Relaxed structures: amorphous Ca0.6Zr0.4O1.02N0.25 on GaN

The learned potential PET-MAD made the insulator by melting and quenching. DFT then relaxed each cell, the stacks only partly.

A periodic stack with two interfaces, and hydrogen caps where the channel is cut (Ca30Ga120H18N134O58Zr20), relaxed in r2SCAN:
380
Lattice="9.5674 5.5237 0 -9.5674 5.5237 0 0 0 50.7641" pbc="T T T"
Ga -0.004 5.484 0.013
Ga -9.384 5.586 0.021
Ga -6.543 5.605 0.004
Ga -1.619 8.299 0.053
Ga 1.581 8.204 0.152
Ga 3.198 5.462 0.311
N -1.631 4.557 0.544
N -4.855 4.669 0.534
N 8.026 4.655 0.536
N 1.599 4.479 0.552
N -3.198 7.341 0.584
N 6.317 7.361 0.587
N -0.053 1.849 0.711
N 4.813 4.578 0.672
N -0.053 7.328 0.687
N 3.196 7.309 0.702
N -6.344 7.381 0.73
N 1.602 10.027 0.756
Ga -3.19 1.842 2.54
Ga -4.79 4.627 2.529
Ga -1.615 4.589 2.517
Ga 7.983 4.622 2.545
Ga 3.195 1.847 2.63
Ga -0.016 1.851 2.615
Ga 1.577 4.571 2.59
Ga 4.809 4.592 2.621
Ga -3.194 7.348 2.552
Ga -0.014 7.362 2.619
Ga 3.2 7.374 2.65
Ga 1.596 10.123 2.654
N 0 0 3.237
N -4.784 2.762 3.237
N -1.595 2.762 3.237
N 1.595 2.762 3.237
N 4.784 2.762 3.237
N -6.378 5.524 3.237
N -3.189 5.524 3.237
N 0 5.524 3.237
N 3.189 5.524 3.237
N 6.378 5.524 3.237
N -1.595 8.286 3.237
N 1.595 8.286 3.237
Ga 0 0 5.194
Ga -4.784 2.762 5.194
Ga -1.595 2.762 5.194
Ga 1.595 2.762 5.194
Ga 4.784 2.762 5.194
Ga -6.378 5.524 5.194
Ga -3.189 5.524 5.194
Ga 0 5.524 5.194
Ga 3.189 5.524 5.194
Ga 6.378 5.524 5.194
Ga -1.595 8.286 5.194
Ga 1.595 8.286 5.194
N -3.189 1.841 5.835
N 0 1.841 5.835
N 3.189 1.841 5.835
N -7.973 4.603 5.835
N -4.784 4.603 5.835
N -1.595 4.603 5.835
N 1.595 4.603 5.835
N 4.784 4.603 5.835
N 7.973 4.603 5.835
N -3.189 7.365 5.835
N 0 7.365 5.835
N 3.189 7.365 5.835
Ga -3.189 1.841 7.792
Ga 0 1.841 7.792
Ga 3.189 1.841 7.792
Ga -7.973 4.603 7.792
Ga -4.784 4.603 7.792
Ga -1.595 4.603 7.792
Ga 1.595 4.603 7.792
Ga 4.784 4.603 7.792
Ga 7.973 4.603 7.792
Ga -3.189 7.365 7.792
Ga 0 7.365 7.792
Ga 3.189 7.365 7.792
N 0 0 8.432
N -4.784 2.762 8.432
N -1.595 2.762 8.432
N 1.595 2.762 8.432
N 4.784 2.762 8.432
N -6.378 5.524 8.432
N -3.189 5.524 8.432
N 0 5.524 8.432
N 3.189 5.524 8.432
N 6.378 5.524 8.432
N -1.595 8.286 8.432
N 1.595 8.286 8.432
Ga 0 0 10.389
Ga -4.784 2.762 10.389
Ga -1.595 2.762 10.389
Ga 1.595 2.762 10.389
Ga 4.784 2.762 10.389
Ga -6.378 5.524 10.389
Ga -3.189 5.524 10.389
Ga 0 5.524 10.389
Ga 3.189 5.524 10.389
Ga 6.378 5.524 10.389
Ga -1.595 8.286 10.389
Ga 1.595 8.286 10.389
N -3.189 1.841 11.029
N 0 1.841 11.029
N 3.189 1.841 11.029
N -7.973 4.603 11.029
N -4.784 4.603 11.029
N -1.595 4.603 11.029
N 1.595 4.603 11.029
N 4.784 4.603 11.029
N 7.973 4.603 11.029
N -3.189 7.365 11.029
N 0 7.365 11.029
N 3.189 7.365 11.029
H -3.189 1.841 12.049
H 0 1.841 12.049
H 3.189 1.841 12.049
H -7.973 4.603 12.049
H -1.595 4.603 12.049
H 4.784 4.603 12.049
H -3.189 7.365 12.049
H 0 7.365 12.049
H 3.189 7.365 12.049
H -3.189 1.841 16.009
H 0 1.841 16.009
H 3.189 1.841 16.009
H -7.973 4.603 16.009
H -1.595 4.603 16.009
H 4.784 4.603 16.009
H -3.189 7.365 16.009
H 0 7.365 16.009
H 3.189 7.365 16.009
N -3.189 1.841 17.029
N 0 1.841 17.029
N 3.189 1.841 17.029
N -7.973 4.603 17.029
N -4.784 4.603 17.029
N -1.595 4.603 17.029
N 1.595 4.603 17.029
N 4.784 4.603 17.029
N 7.973 4.603 17.029
N -3.189 7.365 17.029
N 0 7.365 17.029
N 3.189 7.365 17.029
Ga 0 0 17.669
Ga -4.784 2.762 17.669
Ga -1.595 2.762 17.669
Ga 1.595 2.762 17.669
Ga 4.784 2.762 17.669
Ga -6.378 5.524 17.669
Ga -3.189 5.524 17.669
Ga 0 5.524 17.669
Ga 3.189 5.524 17.669
Ga 6.378 5.524 17.669
Ga -1.595 8.286 17.669
Ga 1.595 8.286 17.669
N 0 0 19.626
N -4.784 2.762 19.626
N -1.595 2.762 19.626
N 1.595 2.762 19.626
N 4.784 2.762 19.626
N -6.378 5.524 19.626
N -3.189 5.524 19.626
N 0 5.524 19.626
N 3.189 5.524 19.626
N 6.378 5.524 19.626
N -1.595 8.286 19.626
N 1.595 8.286 19.626
Ga -3.189 1.841 20.266
Ga 0 1.841 20.266
Ga 3.189 1.841 20.266
Ga -7.973 4.603 20.266
Ga -4.784 4.603 20.266
Ga -1.595 4.603 20.266
Ga 1.595 4.603 20.266
Ga 4.784 4.603 20.266
Ga 7.973 4.603 20.266
Ga -3.189 7.365 20.266
Ga 0 7.365 20.266
Ga 3.189 7.365 20.266
N -3.189 1.841 22.223
N 0 1.841 22.223
N 3.189 1.841 22.223
N -7.973 4.603 22.223
N -4.784 4.603 22.223
N -1.595 4.603 22.223
N 1.595 4.603 22.223
N 4.784 4.603 22.223
N 7.973 4.603 22.223
N -3.189 7.365 22.223
N 0 7.365 22.223
N 3.189 7.365 22.223
Ga 0 0 22.863
Ga -4.784 2.762 22.863
Ga -1.595 2.762 22.863
Ga 1.595 2.762 22.863
Ga 4.784 2.762 22.863
Ga -6.378 5.524 22.863
Ga -3.189 5.524 22.863
Ga 0 5.524 22.863
Ga 3.189 5.524 22.863
Ga 6.378 5.524 22.863
Ga -1.595 8.286 22.863
Ga 1.595 8.286 22.863
N 0 0 24.82
N -4.784 2.762 24.82
N -1.595 2.762 24.82
N 1.595 2.762 24.82
N 4.784 2.762 24.82
N -6.378 5.524 24.82
N -3.189 5.524 24.82
N 0 5.524 24.82
N 3.189 5.524 24.82
N 6.378 5.524 24.82
N -1.595 8.286 24.82
N 1.595 8.286 24.82
Ga -0.022 1.84 25.401
Ga 1.6 4.635 25.418
Ga -6.348 7.356 25.442
Ga -7.965 4.599 25.493
Ga -4.772 4.597 25.518
Ga -1.593 4.624 25.488
Ga 4.795 4.608 25.487
Ga 7.97 4.604 25.458
Ga -3.196 7.359 25.452
Ga 0.014 7.377 25.484
Ga 3.166 7.381 25.525
Ga 6.37 7.36 25.478
N -0.023 1.92 27.356
N 3.228 1.886 27.423
N 1.645 4.64 27.373
N 4.842 4.642 27.424
N -7.95 4.682 27.428
N -1.564 4.683 27.431
N -3.221 7.365 27.37
N 0.022 7.406 27.414
N 6.382 7.361 27.426
N -1.553 10.135 27.398
N -4.746 4.585 27.503
N 3.102 7.411 27.497
Ga 1.605 2.796 27.651
Ga -1.614 8.255 27.944
Ga 0.021 0.083 27.989
Ga -1.628 2.841 28.02
Ga 4.839 2.813 28.117
Ga 3.232 5.546 28.079
Ga 6.458 5.519 28.107
Ga -6.349 5.563 28.128
Ga -3.16 5.58 28.137
Ga 0.07 5.582 28.09
Ga 4.757 8.225 28.09
Ga 1.487 8.426 28.297
O -0.168 0.401 29.786
O -1.708 2.975 29.834
O -1.838 8.222 29.766
O 3.44 5.389 29.894
O 0.443 5.556 29.854
O -6.201 5.718 29.911
O 4.681 7.901 29.946
O -4.607 8.363 29.936
O 6.696 5.499 29.989
O -3.069 5.729 30.004
N 1.047 8.808 30.144
Zr -0.734 9.585 30.761
Ca -4.681 4.363 30.886
Zr 5.061 6.207 31.015
Ca -1.179 4.872 31.062
Ca 1.778 6.796 31.1
Zr -1.233 1.621 31.238
Ca 3.337 3.449 31.248
Zr -3.204 7.502 31.265
Ca -7.537 5.174 31.463
O 9.433 5.584 32.233
O -0.404 3.064 32.252
O 6.581 6.999 32.325
N -1.943 8.852 32.404
O -4.797 7.694 32.541
N 3.885 5.436 32.567
O -2.327 6.08 32.742
N -5.814 4.176 32.9
N 0.822 6.878 33.348
Ca 5.499 3.912 33.916
Zr -1.116 7.696 33.894
Ca -4.368 5.821 34
Ca 5.05 7.937 33.958
Zr 2.393 5.633 34.196
Ca 8.334 5.756 34.157
Ca 1.97 8.85 34.173
Ca -0.921 3.986 34.25
N -0.247 9.234 35.214
N 1.111 4.326 35.265
N 3.268 7.05 35.337
O -2.746 7.923 35.262
O -1.023 2.034 35.374
O 3.889 4.126 35.431
N -3.409 3.887 35.518
O 6.475 5.309 35.536
Ca 2.462 2.418 35.743
O -5.577 6.228 35.956
Zr -1.726 9.514 36.607
Zr -2.325 2.672 36.739
Zr 4.585 5.673 36.682
Zr -4.876 4.607 36.997
Ca -4.135 7.674 37.128
Ca 1.747 7.778 37.106
Zr 0.887 4.635 37.226
O 0.026 6.448 37.434
O 5.561 7.316 37.602
O 1.956 2.952 37.946
N -0.957 3.841 37.86
O 8.3 5.51 37.909
O 5.236 4.241 38.011
O 2.855 5.852 37.987
O 3.204 9.179 37.985
O -2.048 8.161 38.133
N -3.709 5.627 38.205
Ca 0.112 1.706 38.587
Zr -1.679 5.988 38.555
Ca 3.436 4.181 39.398
Ca 4.046 7.629 39.386
Ca 7.002 4.638 39.571
O -1.03 5.962 40.363
O 5.06 5.731 40.488
O -0.378 2.24 40.679
Ca 0.238 4.421 41.247
O 2.72 7.404 41.301
O -0.808 10.232 41.381
O 2.521 4.477 41.474
Ca 0.79 8.457 42.031
Zr -0.532 0.978 42.117
Zr 3.962 6.004 42.089
O 1.024 1.657 43.192
O 4.957 7.228 43.321
Ca 2.65 3.356 43.404
O 4.672 4.4 43.513
O -1.702 1.672 43.634
O 0.087 4.375 43.562
O -5.879 6.854 43.721
O -0.646 7.533 43.664
O 1.464 9.878 43.738
Ca -3.979 7.837 44.093
Ca -3.367 3.269 44.21
O -3.003 5.698 44.505
Zr -1.014 5.804 44.55
Zr -7.371 5.96 44.619
Ca 6.032 5.806 44.672
Zr -0.096 2.581 44.837
Ca -0.342 9.357 45.036
O 0.177 0.663 45.613
O 1.803 2.76 45.553
O -1.381 3.838 45.706
O 5.852 7.574 46.144
O 7.273 4.426 46.222
O -6.279 5.591 46.393
O -0.618 6.512 46.421
O -4.325 7.961 46.384
Ca -4.014 5.771 46.616
O 0.579 9.216 47.052
Ca 3.065 2.18 47.336
Ca 9.029 5.752 47.63
Ca -1.224 4.452 47.834
Zr -3.314 9.1 47.755
Ca -6.91 4.064 47.898
Zr 0 7.553 48.027
Zr 6.071 7.37 48.057
N -1.605 2.335 48.733
N 6.09 5.41 48.741
O -3.119 5.452 48.677
O 4.601 2.836 48.934
O -1.663 8.377 48.891
O 4.558 8.413 48.909
O 0.159 5.704 48.979
O 1.632 8.055 49.116
N -7.935 6.314 49.385
Ga -3.209 5.508 50.513
Ga -1.61 2.676 50.6
Ga 6.351 5.518 50.626
Ga 1.586 2.49 50.711
Ga -4.807 8.27 50.746
Ga -4.851 2.803 50.754

A periodic stack with two interfaces, and hydrogen caps where the channel is cut (Ca30Ga120H18N134O58Zr20), relaxed in r2SCAN:
380
Lattice="9.5674 5.5237 0 -9.5674 5.5237 0 0 0 50.9333" pbc="T T T"
Ga -3.162 5.528 0.01
Ga 1.424 8.284 0.029
Ga -0.03 5.544 0.088
Ga -1.445 8.379 0.087
Ga 6.322 5.586 0.336
N 3.115 7.309 0.393
N 0.098 1.779 0.507
N -4.832 4.655 0.547
N -3.237 1.913 0.588
N 4.743 4.596 0.555
N -3.088 7.409 0.592
N 3.253 1.912 0.658
N -1.599 4.552 0.654
N 7.945 4.699 0.672
N 1.653 10.082 0.719
N 1.497 4.614 0.815
N -0.032 7.346 0.809
Ga 0.023 1.834 2.531
Ga -4.799 4.609 2.52
Ga 3.18 7.357 2.487
Ga 3.196 1.847 2.581
Ga -3.199 1.884 2.584
Ga -7.96 4.599 2.622
Ga -1.591 4.601 2.588
Ga 4.753 4.584 2.585
Ga 7.985 4.61 2.64
Ga -3.177 7.369 2.563
Ga 1.581 4.604 2.669
Ga 0.002 7.358 2.681
N 0 0 3.237
N -4.784 2.762 3.237
N -1.595 2.762 3.237
N 1.595 2.762 3.237
N 4.784 2.762 3.237
N -6.378 5.524 3.237
N -3.189 5.524 3.237
N 0 5.524 3.237
N 3.189 5.524 3.237
N 6.378 5.524 3.237
N -1.595 8.286 3.237
N 1.595 8.286 3.237
Ga 0 0 5.194
Ga -4.784 2.762 5.194
Ga -1.595 2.762 5.194
Ga 1.595 2.762 5.194
Ga 4.784 2.762 5.194
Ga -6.378 5.524 5.194
Ga -3.189 5.524 5.194
Ga 0 5.524 5.194
Ga 3.189 5.524 5.194
Ga 6.378 5.524 5.194
Ga -1.595 8.286 5.194
Ga 1.595 8.286 5.194
N -3.189 1.841 5.835
N 0 1.841 5.835
N 3.189 1.841 5.835
N -7.973 4.603 5.835
N -4.784 4.603 5.835
N -1.595 4.603 5.835
N 1.595 4.603 5.835
N 4.784 4.603 5.835
N 7.973 4.603 5.835
N -3.189 7.365 5.835
N 0 7.365 5.835
N 3.189 7.365 5.835
Ga -3.189 1.841 7.792
Ga 0 1.841 7.792
Ga 3.189 1.841 7.792
Ga -7.973 4.603 7.792
Ga -4.784 4.603 7.792
Ga -1.595 4.603 7.792
Ga 1.595 4.603 7.792
Ga 4.784 4.603 7.792
Ga 7.973 4.603 7.792
Ga -3.189 7.365 7.792
Ga 0 7.365 7.792
Ga 3.189 7.365 7.792
N 0 0 8.432
N -4.784 2.762 8.432
N -1.595 2.762 8.432
N 1.595 2.762 8.432
N 4.784 2.762 8.432
N -6.378 5.524 8.432
N -3.189 5.524 8.432
N 0 5.524 8.432
N 3.189 5.524 8.432
N 6.378 5.524 8.432
N -1.595 8.286 8.432
N 1.595 8.286 8.432
Ga 0 0 10.389
Ga -4.784 2.762 10.389
Ga -1.595 2.762 10.389
Ga 1.595 2.762 10.389
Ga 4.784 2.762 10.389
Ga -6.378 5.524 10.389
Ga -3.189 5.524 10.389
Ga 0 5.524 10.389
Ga 3.189 5.524 10.389
Ga 6.378 5.524 10.389
Ga -1.595 8.286 10.389
Ga 1.595 8.286 10.389
N -3.189 1.841 11.029
N 0 1.841 11.029
N 3.189 1.841 11.029
N -7.973 4.603 11.029
N -4.784 4.603 11.029
N -1.595 4.603 11.029
N 1.595 4.603 11.029
N 4.784 4.603 11.029
N 7.973 4.603 11.029
N -3.189 7.365 11.029
N 0 7.365 11.029
N 3.189 7.365 11.029
H -3.189 1.841 12.049
H 0 1.841 12.049
H 3.189 1.841 12.049
H -7.973 4.603 12.049
H -1.595 4.603 12.049
H 4.784 4.603 12.049
H -3.189 7.365 12.049
H 0 7.365 12.049
H 3.189 7.365 12.049
H -3.189 1.841 16.009
H 0 1.841 16.009
H 3.189 1.841 16.009
H -7.973 4.603 16.009
H -1.595 4.603 16.009
H 4.784 4.603 16.009
H -3.189 7.365 16.009
H 0 7.365 16.009
H 3.189 7.365 16.009
N -3.189 1.841 17.029
N 0 1.841 17.029
N 3.189 1.841 17.029
N -7.973 4.603 17.029
N -4.784 4.603 17.029
N -1.595 4.603 17.029
N 1.595 4.603 17.029
N 4.784 4.603 17.029
N 7.973 4.603 17.029
N -3.189 7.365 17.029
N 0 7.365 17.029
N 3.189 7.365 17.029
Ga 0 0 17.669
Ga -4.784 2.762 17.669
Ga -1.595 2.762 17.669
Ga 1.595 2.762 17.669
Ga 4.784 2.762 17.669
Ga -6.378 5.524 17.669
Ga -3.189 5.524 17.669
Ga 0 5.524 17.669
Ga 3.189 5.524 17.669
Ga 6.378 5.524 17.669
Ga -1.595 8.286 17.669
Ga 1.595 8.286 17.669
N 0 0 19.626
N -4.784 2.762 19.626
N -1.595 2.762 19.626
N 1.595 2.762 19.626
N 4.784 2.762 19.626
N -6.378 5.524 19.626
N -3.189 5.524 19.626
N 0 5.524 19.626
N 3.189 5.524 19.626
N 6.378 5.524 19.626
N -1.595 8.286 19.626
N 1.595 8.286 19.626
Ga -3.189 1.841 20.266
Ga 0 1.841 20.266
Ga 3.189 1.841 20.266
Ga -7.973 4.603 20.266
Ga -4.784 4.603 20.266
Ga -1.595 4.603 20.266
Ga 1.595 4.603 20.266
Ga 4.784 4.603 20.266
Ga 7.973 4.603 20.266
Ga -3.189 7.365 20.266
Ga 0 7.365 20.266
Ga 3.189 7.365 20.266
N -3.189 1.841 22.223
N 0 1.841 22.223
N 3.189 1.841 22.223
N -7.973 4.603 22.223
N -4.784 4.603 22.223
N -1.595 4.603 22.223
N 1.595 4.603 22.223
N 4.784 4.603 22.223
N 7.973 4.603 22.223
N -3.189 7.365 22.223
N 0 7.365 22.223
N 3.189 7.365 22.223
Ga 0 0 22.863
Ga -4.784 2.762 22.863
Ga -1.595 2.762 22.863
Ga 1.595 2.762 22.863
Ga 4.784 2.762 22.863
Ga -6.378 5.524 22.863
Ga -3.189 5.524 22.863
Ga 0 5.524 22.863
Ga 3.189 5.524 22.863
Ga 6.378 5.524 22.863
Ga -1.595 8.286 22.863
Ga 1.595 8.286 22.863
N 0 0 24.82
N -4.784 2.762 24.82
N -1.595 2.762 24.82
N 1.595 2.762 24.82
N 4.784 2.762 24.82
N -6.378 5.524 24.82
N -3.189 5.524 24.82
N 0 5.524 24.82
N 3.189 5.524 24.82
N 6.378 5.524 24.82
N -1.595 8.286 24.82
N 1.595 8.286 24.82
Ga -0.003 1.873 25.432
Ga 7.941 4.587 25.401
Ga 1.635 10.1 25.438
Ga -3.2 1.849 25.485
Ga -4.784 4.6 25.473
Ga -1.589 4.615 25.469
Ga 1.605 4.606 25.498
Ga 4.79 4.604 25.506
Ga -6.372 7.367 25.494
Ga -3.202 7.365 25.46
Ga 0.009 7.363 25.469
Ga 3.183 7.352 25.511
N 3.183 1.839 27.437
N -3.208 1.885 27.43
N -4.799 4.612 27.413
N -1.579 4.626 27.418
N 1.625 4.563 27.442
N 3.158 7.323 27.446
N -3.209 7.357 27.386
N 0.009 7.363 27.382
N -1.6 10.102 27.352
N 1.635 10.1 27.431
N -0.036 1.83 27.451
N 4.877 4.612 27.456
Ga 0.011 10.993 27.598
Ga -3.2 5.53 27.99
Ga -1.597 8.238 27.979
Ga 1.59 2.732 28.097
Ga -1.642 2.812 28.078
Ga -6.368 5.532 28.108
Ga 0.048 5.54 28.084
Ga 6.457 5.589 28.102
Ga 4.713 8.296 28.105
Ga 3.269 5.476 28.164
Ga 1.575 8.244 28.208
Ga -4.766 8.29 28.157
O -1.693 8.353 29.788
O -1.564 2.944 29.939
O -3.189 5.533 29.893
O 7.026 5.814 29.882
O 4.591 8.363 29.896
O 1.451 2.391 29.955
N 3.356 5.196 30.041
O -6.31 5.479 29.979
N 0.093 5.615 29.968
N -4.834 8.184 30.029
N 1.427 8.233 30.068
Ca -0.414 1.144 30.651
Zr -1.549 4.913 30.916
Zr 1.845 6.213 30.906
Zr 2.883 3.343 31.038
Ca 6.438 4.007 30.97
Zr -4.849 6.337 30.96
Ca -3.468 2.038 31.084
Zr -0.33 8.1 31.248
Ca 3.207 9.071 31.487
O -1.034 9.755 32.121
O 1.762 4.599 32.213
O -1.405 6.518 32.173
O -5.829 7.602 32.411
O -1.95 3.643 32.54
O -4.816 5.081 32.564
O 1.281 7.44 32.594
O 4.772 7.962 32.881
Ca 0.236 5.659 33.734
Zr -3.526 3.863 33.809
Ca -5.513 6.338 34.356
Ca -0.654 9.2 34.412
O -8.993 5.403 34.894
Ca 3.939 7.408 34.897
O -3.46 5.546 34.982
O -3.373 2.52 35.276
O -0.365 7.031 35.4
O -5.944 4.15 35.45
O 0.886 4.323 35.481
Ca 0.123 2.115 35.79
O 4.573 5.598 36.028
O -2.167 9.699 36.016
Zr -7.602 5.061 36.252
Ca -2.499 7.269 36.35
N 2.369 1.472 36.497
Ca 2.932 4.041 36.496
Zr 6.402 5.907 36.787
Zr 0.205 5.657 36.935
Ca -3.866 4.226 36.974
O -1.11 1.075 37.483
N -1.176 4.278 37.752
N 1.949 5.689 37.924
O -3.579 2.097 38.048
O -3.442 6.175 38.004
O 1.165 9.934 38
Ca -1.114 9.713 38.061
O -0.825 7.319 38.178
O 6.148 4.814 38.45
Zr -1.692 2.686 38.822
Ca 1.518 1.1 38.919
Ca 4.25 6.318 38.976
Ca 1.294 7.808 39.142
Zr -1.978 5.915 39.392
O 2.985 2.275 39.942
Ca 1.621 4.244 39.893
O 3.385 8.087 39.947
O -0.076 2.383 40.019
Ca 5.061 3.097 40.236
O -2.52 4.064 40.33
O -0.11 5.708 40.618
O 3.654 5.025 40.655
N -2.879 6.827 40.991
O 1.04 8.85 41.296
Zr 2.955 8.594 41.742
Ca -0.642 3.702 41.874
Ca -0.63 7.457 41.945
Zr -3.574 5.162 42.053
Ca -6.613 7.096 42.083
N -5.579 4.834 42.259
O 4.564 3.268 42.548
O 1.611 3.691 42.468
Zr 3.258 4.829 42.635
O -2.74 3.471 43.047
O 2.954 6.925 42.968
O -3.337 6.171 43.928
O -0.352 7.773 44.132
O -0.595 4.755 44.366
N -7.066 6.884 44.436
N -0.461 1.892 44.641
Ca -8.922 5.361 44.558
Zr 1.415 3.033 44.741
O 3.133 4.382 44.666
Ca -5.41 5.096 44.721
Ca -4.737 8.188 44.656
Zr -1.891 3.263 44.821
Ca 1.8 7.055 45.005
Zr -1.564 6.534 45.126
O 3.159 8.83 45.719
N -2.599 7.887 46.403
O -2.789 2.255 46.507
O -2.684 4.958 46.49
O 0.058 6.514 46.537
Ca 4.462 7.287 46.746
O 0.457 10.455 46.743
O -5.366 6.305 46.779
N 1.078 3.275 46.859
Ca -0.454 1.481 47.127
O 2.747 6.075 47.093
Ca -0.537 8.573 47.438
Ca -6.938 4.615 47.505
Zr -3.622 6.691 47.617
Zr 1.153 5.174 47.678
Ca 2.939 2.35 47.973
Zr -2.906 3.587 48.077
N -4.745 3.035 48.748
O -4.51 7.95 49.025
O -1.471 2.578 49.073
O -2.863 5.442 49.135
O -7.3 6.038 49.284
O 0.324 6.015 49.327
O 2.486 4.031 49.471
O -0.07 9.161 49.721
Ga -4.866 2.829 50.612
Ga 3.016 5.351 50.83
Ga -4.714 8.251 50.815
Ga -1.531 2.719 50.907
Ga 1.703 2.879 50.924
Ga -6.461 5.624 50.879
Ga 0.114 10.896 50.862
